Relaxed structures: Pna21 BeSiN2(010) on P42/mnm MgSb2O6(101)

2 cells of BeSiN2(010) on 1 of MgSb2O6(101), with [001] along [010]; the film is strained by +4.2% and −0.5% in the plane and −0.7% along its normal. The learned potential PET-MAD placed the film on the substrate, for up to three pairs of terminations. DFT then relaxed up to 6 Å on each side of the interface, with the rest of the substrate held and the rest of the film rigid, and the same atoms of each slab alone.

The interface (24 Be, 10 Mg, 48 N, 60 O, 20 Sb and 24 Si atoms), relaxed in r2SCAN+rVV10:
186
Lattice="4.6503 0 0 0 10.3565 0 0 0 51.2" pbc="T T F"
O 4.095 0.192 6.89
O 1.18 3.692 7.064
Mg 0.129 2.051 7.309
O 3.796 7.852 8.264
O 3.298 2.669 8.475
Sb 2.152 4.391 8.519
O 1.409 6.168 8.542
Sb 4.558 9.648 8.467
O 1.102 0.926 8.635
O 3.735 5.082 9.529
Sb 0.005 6.855 9.748
O 3.324 10.294 9.817
Sb 2.369 1.656 9.921
O 0.95 8.641 9.852
O 1.41 3.399 10.033
O 3.261 7.42 11.1
O 3.73 2.294 11.176
Mg 4.631 4.126 11.246
Mg 2.32 9.244 11.243
O 0.916 5.941 11.299
O 1.411 0.73 11.381
O 3.204 4.743 12.517
O 3.759 9.914 12.536
Sb 0 1.343 12.625
Sb 2.325 6.522 12.625
O 0.921 3.089 12.779
O 1.404 8.267 12.779
O 3.246 2.005 13.864
O 3.729 7.184 13.864
Sb 2.325 3.751 14.018
Sb 0 8.929 14.018
O 0.888 0.357 14.115
O 1.437 5.535 14.115
O 3.729 4.35 15.288
O 3.246 9.528 15.288
Mg 2.325 1.002 15.399
Mg 0 6.18 15.399
O 1.404 2.832 15.51
O 0.921 8.011 15.51
O 3.762 1.647 16.683
O 3.213 6.825 16.683
Sb 0 3.431 16.78
Sb 2.325 8.61 16.78
O 1.404 -0.001 16.934
O 0.921 5.177 16.934
O 3.246 4.093 18.019
O 3.729 9.271 18.019
Sb 0 0.661 18.173
Sb 2.325 5.839 18.173
O 0.888 2.445 18.27
O 1.437 7.623 18.27
O 3.246 1.26 19.443
O 3.729 6.438 19.443
Mg 2.325 3.09 19.554
Mg 0 8.268 19.554
O 1.404 4.92 19.665
O 0.921 10.098 19.665
O 3.762 3.735 20.838
O 3.213 8.914 20.838
Sb 2.325 0.341 20.935
Sb 0 5.519 20.935
O 1.404 2.087 21.089
O 0.921 7.265 21.089
O 3.745 0.991 22.155
O 3.241 6.188 22.162
Sb 0.006 2.744 22.334
Sb 2.319 7.936 22.316
O 1.446 9.72 22.449
O 0.864 4.552 22.45
O 3.179 3.296 23.503
O 3.804 8.499 23.487
Mg 4.577 0.027 23.739
Mg 2.391 5.153 23.666
O 0.879 1.86 23.88
O 1.443 7.022 23.861
O 2.977 0.533 24.975
Sb 4.612 7.606 25.036
Sb 2.402 2.384 25.112
O 3.771 5.813 25.081
O 1.617 4.209 25.281
O 0.719 9.393 25.357
O 3.993 2.972 26.04
O 3.015 8.267 26.044
Sb 0.193 4.65 26.479
Sb 2.068 10.039 26.6
O 0.791 6.641 26.672
O 1.541 1.607 26.829
Mg 2.708 6.719 27.077
O 3.695 10.315 27.522
O 3.223 4.979 27.567
N 0.834 4.11 28.465
Be 1.595 2.479 28.584
N 1.143 9.344 28.578
N 3.331 7.744 28.835
Si 4.06 9.357 28.764
N 3.201 2.539 28.91
Si 3.781 4.089 28.865
Be 1.726 7.924 29.091
N 0.993 1.585 30.08
Si 3.892 1.577 30.117
Be 1.567 5.059 30.065
N 1.014 6.811 30.143
N 3.422 10.235 30.145
Be 1.67 10.264 30.052
N 3.328 5.114 30.182
Si 3.908 6.768 30.152
Si 1.589 2.431 31.512
N 1.026 4.123 31.523
N 3.339 2.398 31.583
Be 3.901 4.154 31.582
Si 1.599 7.622 31.614
N 3.346 7.593 31.585
N 1.056 9.294 31.555
Be 3.93 9.361 31.571
N 1.038 1.527 32.929
Be 3.92 1.571 32.98
Si 1.583 5.006 32.954
N 3.331 4.99 33.003
N 1.034 6.686 32.964
Be 3.917 6.74 32.995
Si 1.59 10.211 32.961
N 3.338 10.172 33.003
Be 1.597 2.403 34.397
N 3.365 2.453 34.418
Si 3.911 4.128 34.403
N 1.011 4.168 34.378
Be 1.597 7.582 34.397
N 3.365 7.631 34.418
N 1.011 9.346 34.378
Si 3.911 9.307 34.403
Si 3.912 1.539 35.816
N 1.011 1.579 35.839
Be 1.598 4.992 35.821
N 3.367 5.043 35.802
Si 3.912 6.717 35.816
N 1.011 6.757 35.839
Be 1.598 10.17 35.821
N 3.367 10.221 35.802
N 3.336 2.391 37.23
Be 3.919 4.155 37.248
N 3.336 7.57 37.23
Be 3.919 9.333 37.248
Si 1.586 2.432 37.252
N 1.038 4.107 37.268
Si 1.586 7.61 37.252
N 1.038 9.285 37.268
N 1.038 1.518 38.65
N 1.038 6.696 38.65
Be 3.919 1.566 38.672
Si 1.585 5.021 38.665
N 3.335 4.98 38.69
Be 3.919 6.745 38.672
Si 1.585 10.199 38.665
N 3.335 10.159 38.69
Be 1.597 2.403 40.098
N 3.365 2.456 40.116
Si 3.911 4.128 40.104
N 1.011 4.168 40.079
Be 1.597 7.582 40.098
N 3.365 7.635 40.116
N 1.011 9.346 40.079
Si 3.911 9.307 40.104
Si 3.91 1.537 41.498
N 1.014 1.581 41.523
Be 1.606 5.009 41.464
N 3.358 5.042 41.486
Si 3.91 6.715 41.498
N 1.014 6.759 41.523
Be 1.606 10.188 41.464
N 3.358 10.221 41.486
N 3.333 2.369 42.944
N 3.333 7.547 42.944
Si 1.586 2.414 42.976
N 1.017 4.064 43.008
Be 3.92 4.099 43.049
Si 1.586 7.592 42.976
N 1.017 9.242 43.008
Be 3.92 9.277 43.049
Be 4.005 1.294 44.129
Si 1.736 5.16 44.109
Be 4.005 6.472 44.129
Si 1.736 10.339 44.109
N 0.96 1.459 44.274
N 3.337 5.014 44.34
N 0.96 6.638 44.274
N 3.337 10.193 44.34

The strained slab of Pna21 BeSiN2(010) alone (24 Be, 48 N and 24 Si atoms), relaxed in r2SCAN+rVV10:
96
Lattice="4.6503 0 0 0 10.3565 0 0 0 28.8" pbc="T T F"
N 3.294 2.498 6.65
N 1.017 4.118 6.583
N 3.294 7.676 6.65
N 1.017 9.296 6.583
Be 1.683 2.652 6.783
Si 4.064 3.981 6.803
Be 1.683 7.83 6.783
Si 4.064 9.159 6.803
Si 3.915 1.543 7.948
Be 1.601 5.037 7.869
N 3.346 5.069 7.919
Si 3.914 6.721 7.948
Be 1.601 10.216 7.869
N 3.346 10.247 7.919
N 1.014 1.576 7.984
N 1.014 6.754 7.985
Si 1.591 2.408 9.43
N 3.346 2.369 9.409
N 1.037 4.082 9.443
N 3.347 7.547 9.409
Si 1.591 7.586 9.43
N 1.037 9.261 9.443
Be 3.934 4.113 9.454
Be 3.934 9.291 9.454
N 1.044 1.49 10.818
Be 3.928 1.539 10.837
Si 1.589 4.992 10.824
N 1.044 6.668 10.818
Be 3.928 6.717 10.838
Si 1.589 10.17 10.824
N 3.341 4.963 10.851
N 3.341 10.141 10.851
N 1.017 4.146 12.241
N 1.017 9.324 12.241
Be 1.603 2.381 12.26
N 3.372 2.43 12.281
Si 3.917 4.106 12.266
Be 1.603 7.559 12.26
N 3.372 7.608 12.281
Si 3.917 9.284 12.266
Si 3.918 1.517 13.68
N 1.017 1.557 13.702
Be 1.604 4.97 13.684
N 3.373 5.02 13.665
N 1.017 6.735 13.702
Si 3.918 6.695 13.68
Be 1.604 10.148 13.684
N 3.373 10.199 13.665
Si 1.592 2.409 15.116
N 3.342 2.369 15.093
N 1.044 4.084 15.131
Be 3.925 4.133 15.111
N 3.342 7.547 15.093
Si 1.592 7.588 15.116
N 1.044 9.263 15.131
Be 3.925 9.311 15.111
N 1.044 1.496 16.513
Be 3.925 1.544 16.535
Si 1.591 4.999 16.529
N 1.044 6.674 16.513
Be 3.925 6.722 16.535
Si 1.591 10.177 16.529
N 3.341 4.958 16.554
N 3.341 10.136 16.554
N 1.017 4.146 17.943
N 1.017 9.324 17.943
Be 1.603 2.381 17.962
N 3.371 2.434 17.979
Si 3.917 4.106 17.967
Be 1.603 7.559 17.962
N 3.371 7.612 17.979
Si 3.917 9.284 17.967
Be 1.612 4.987 19.327
N 3.364 5.02 19.349
Be 1.612 10.165 19.327
N 3.364 10.198 19.349
Si 3.917 1.515 19.361
N 1.02 1.559 19.387
N 1.02 6.737 19.387
Si 3.917 6.693 19.361
N 3.339 2.346 20.807
Si 1.592 2.392 20.839
N 3.339 7.524 20.807
Si 1.592 7.57 20.839
N 1.024 4.042 20.871
Be 3.926 4.077 20.913
N 1.024 9.22 20.871
Be 3.926 9.255 20.913
Be 4.011 1.271 21.993
Si 1.742 5.138 21.972
Be 4.011 6.45 21.993
Si 1.742 10.316 21.972
N 0.967 1.437 22.137
N 0.967 6.615 22.137
N 3.344 4.992 22.203
N 3.344 10.17 22.203

The interface (24 Be, 10 Mg, 48 N, 60 O, 20 Sb and 24 Si atoms), relaxed in r2SCAN+rVV10:
186
Lattice="4.6503 0 0 0 10.3565 0 0 0 51.2" pbc="T T F"
O 4.095 0.192 6.69
O 1.18 3.692 6.864
Mg 0.129 2.051 7.109
O 3.796 7.852 8.064
O 3.298 2.669 8.275
Sb 2.152 4.391 8.319
O 1.409 6.168 8.342
Sb 4.558 9.648 8.267
O 1.102 0.926 8.435
O 3.735 5.082 9.329
Sb 0.005 6.855 9.548
O 3.324 10.294 9.617
Sb 2.369 1.656 9.721
O 0.95 8.641 9.652
O 1.41 3.399 9.833
O 3.261 7.42 10.9
O 3.73 2.294 10.976
Mg 4.631 4.126 11.046
Mg 2.32 9.244 11.043
O 0.916 5.941 11.099
O 1.411 0.73 11.181
O 3.204 4.743 12.317
O 3.759 9.914 12.335
Sb 0 1.343 12.425
Sb 2.325 6.522 12.425
O 0.921 3.089 12.578
O 1.404 8.267 12.578
O 3.246 2.005 13.664
O 3.729 7.184 13.664
Sb 2.325 3.751 13.817
Sb 0 8.929 13.817
O 0.888 0.357 13.915
O 1.437 5.535 13.915
O 3.729 4.35 15.088
O 3.246 9.528 15.088
Mg 2.325 1.002 15.199
Mg 0 6.18 15.199
O 1.404 2.832 15.31
O 0.921 8.011 15.31
O 3.762 1.647 16.483
O 3.213 6.825 16.483
Sb 0 3.431 16.58
Sb 2.325 8.61 16.58
O 1.404 -0.001 16.733
O 0.921 5.177 16.733
O 3.246 4.093 17.819
O 3.729 9.271 17.819
Sb 0 0.661 17.973
Sb 2.325 5.839 17.973
O 0.888 2.445 18.07
O 1.437 7.623 18.07
O 3.246 1.26 19.243
O 3.729 6.438 19.243
Mg 2.325 3.09 19.354
Mg 0 8.268 19.354
O 1.404 4.92 19.465
O 0.921 10.098 19.465
O 3.762 3.735 20.638
O 3.213 8.914 20.638
Sb 2.325 0.341 20.735
Sb 0 5.519 20.735
O 1.404 2.087 20.889
O 0.921 7.265 20.889
O 3.747 0.997 21.942
O 3.239 6.171 21.978
Sb 4.645 2.754 22.135
Sb 2.329 7.917 22.119
O 0.868 4.553 22.245
O 1.46 9.703 22.249
O 3.781 8.478 23.334
O 3.194 3.343 23.355
Mg 4.646 0.004 23.483
Mg 2.339 5.165 23.535
O 0.912 1.871 23.619
O 1.435 7.01 23.671
O 3.167 0.616 24.669
Sb 2.353 2.451 24.919
O 3.769 5.753 24.891
Sb 4.599 7.528 24.868
O 1.484 4.226 25.197
O 0.735 9.326 25.156
O 3.058 8.236 25.911
O 3.869 2.996 26.012
Sb 2.245 10.066 26.113
O 1.381 1.45 26.288
Sb 0.031 4.686 26.443
O 0.7 6.649 26.567
Mg 2.567 6.903 27.23
O 3.022 5.066 27.49
O 3.236 10.343 27.642
N 0.459 4.258 28.715
Si 3.335 4.168 28.912
N 2.798 7.844 28.941
Be 1.206 2.637 29.046
N 2.766 2.636 28.982
N 0.541 9.408 28.996
Si 3.487 9.405 28.978
Be 1.213 7.962 29.221
Be 3.399 1.716 30.217
Si 1.083 5.202 30.21
N 2.821 5.202 30.218
Be 3.396 6.915 30.242
Si 1.118 0.007 30.298
N 0.525 1.669 30.283
N 0.519 6.858 30.296
N 2.86 10.347 30.311
N 0.514 4.262 31.582
Si 1.082 2.58 31.685
Be 3.391 4.3 31.691
N 2.827 7.733 31.744
Si 1.081 7.772 31.74
N 0.547 9.453 31.724
Be 3.425 9.514 31.736
N 2.822 2.576 31.752
N 0.5 1.747 33.109
Si 3.4 1.711 33.138
Be 1.088 5.166 33.118
N 2.852 5.196 33.142
N 0.499 6.894 33.123
Si 3.397 6.876 33.141
Be 1.093 10.34 33.141
N 2.857 0.033 33.165
N 2.855 2.615 34.534
Si 3.403 4.29 34.549
N 2.855 7.793 34.534
Si 3.403 9.468 34.549
Be 1.086 2.566 34.556
N 0.502 4.331 34.574
Be 1.086 7.745 34.556
N 0.502 9.509 34.574
Si 1.078 0.004 35.988
N 0.532 1.68 36.003
Be 3.414 1.729 35.982
N 2.829 5.143 35.963
Si 1.078 5.182 35.988
N 0.532 6.858 36.003
Be 3.414 6.907 35.982
N 2.829 10.321 35.963
Si 1.079 2.594 37.401
N 2.829 2.553 37.424
N 0.534 4.268 37.387
Be 3.415 4.319 37.406
N 2.829 7.732 37.424
Si 1.079 7.772 37.401
N 0.534 9.446 37.387
Be 3.415 9.497 37.406
N 0.503 1.741 38.815
Si 3.403 1.701 38.838
Be 1.086 5.156 38.833
N 0.503 6.919 38.815
Si 3.403 6.879 38.838
Be 1.086 10.334 38.833
N 2.856 0.026 38.853
N 2.856 5.204 38.853
N 2.855 2.615 40.235
N 2.855 7.793 40.235
Be 1.086 2.566 40.257
N 0.5 4.321 40.272
Si 3.403 4.29 40.251
Be 1.086 7.745 40.257
N 0.5 9.499 40.272
Si 3.403 9.468 40.251
Be 3.417 1.72 41.622
N 2.824 5.15 41.649
Be 3.417 6.898 41.622
N 2.824 10.328 41.649
N 0.536 1.684 41.688
Si 1.078 5.176 41.674
N 0.536 6.863 41.688
Si 1.078 10.354 41.674
Si 1.067 2.593 43.122
N 0.523 4.262 43.094
Si 1.067 7.771 43.122
N 0.523 9.44 43.094
N 2.816 2.575 43.151
Be 3.401 4.266 43.198
N 2.816 7.754 43.151
Be 3.401 9.444 43.198
Si 3.481 1.433 44.248
Si 3.481 6.611 44.248
Be 1.197 0.131 44.3
Be 1.197 5.309 44.3
N 0.468 1.642 44.435
N 0.468 6.821 44.435
N 2.763 5.169 44.494
N 2.763 10.348 44.494

The strained slab of Pna21 BeSiN2(010) alone (24 Be, 48 N and 24 Si atoms), relaxed in r2SCAN+rVV10:
96
Lattice="4.6503 0 0 0 10.3565 0 0 0 28.8" pbc="T T F"
N 2.749 2.569 6.587
N 2.749 7.747 6.587
N 0.453 4.217 6.651
N 0.453 9.395 6.651
Be 1.181 2.695 6.771
Si 3.466 4.012 6.827
Be 1.181 7.873 6.771
Si 3.466 9.19 6.827
Be 3.385 1.664 7.891
N 2.802 5.152 7.933
Be 3.385 6.842 7.891
N 2.802 10.331 7.933
N 0.505 1.657 7.995
Si 1.051 5.165 7.962
N 0.504 6.835 7.995
Si 1.051 10.343 7.962
N 2.812 2.544 9.44
Si 1.063 2.569 9.413
N 0.522 4.258 9.402
Si 1.062 7.747 9.413
N 2.811 7.722 9.44
N 0.521 9.436 9.402
Be 3.402 4.289 9.455
Be 3.402 9.467 9.455
N 0.487 1.713 10.822
Si 3.387 1.688 10.84
Be 1.072 5.139 10.834
N 0.487 6.891 10.822
Si 3.387 6.866 10.84
Be 1.072 10.318 10.834
N 2.841 0.009 10.856
N 2.841 5.187 10.856
N 2.842 2.597 12.238
N 2.842 7.775 12.238
Be 1.073 2.548 12.261
N 0.489 4.312 12.279
Si 3.389 4.272 12.254
Be 1.073 7.726 12.261
Si 3.389 9.45 12.254
N 0.489 9.491 12.279
N 0.519 1.662 13.708
Be 3.401 1.711 13.687
N 2.815 5.125 13.668
Si 1.065 5.164 13.693
N 0.519 6.84 13.708
Be 3.401 6.889 13.687
Si 1.065 10.342 13.693
N 2.815 10.303 13.668
N 2.815 2.535 15.128
Si 1.065 2.575 15.106
N 0.52 4.25 15.092
Be 3.402 4.301 15.11
N 2.815 7.714 15.128
Si 1.065 7.754 15.106
N 0.52 9.428 15.092
Be 3.402 9.479 15.11
N 0.49 1.723 16.52
Si 3.39 1.683 16.542
Be 1.073 5.138 16.538
N 0.49 6.901 16.52
Si 3.39 6.861 16.542
Be 1.073 10.316 16.538
N 2.842 0.008 16.557
N 2.842 5.186 16.557
N 2.842 2.597 17.939
N 2.842 7.775 17.939
Be 1.073 2.548 17.962
N 0.486 4.303 17.977
Si 3.389 4.272 17.955
Be 1.073 7.726 17.962
Si 3.389 9.45 17.955
N 0.486 9.481 17.977
Be 3.404 1.702 19.326
Be 3.404 6.88 19.326
N 0.523 1.666 19.392
N 2.811 5.131 19.353
Si 1.064 5.158 19.379
N 0.523 6.845 19.392
Si 1.064 10.336 19.379
N 2.811 10.31 19.353
Si 1.053 2.575 20.827
N 0.509 4.244 20.799
Si 1.053 7.753 20.827
N 0.509 9.422 20.799
N 2.802 2.557 20.856
Be 3.388 4.248 20.902
N 2.802 7.736 20.856
Be 3.388 9.426 20.902
Be 1.183 0.113 22.005
Si 3.468 1.415 21.952
Be 1.183 5.291 22.005
Si 3.468 6.593 21.952
N 0.454 1.624 22.139
N 0.454 6.803 22.139
N 2.749 5.151 22.198
N 2.749 10.329 22.198
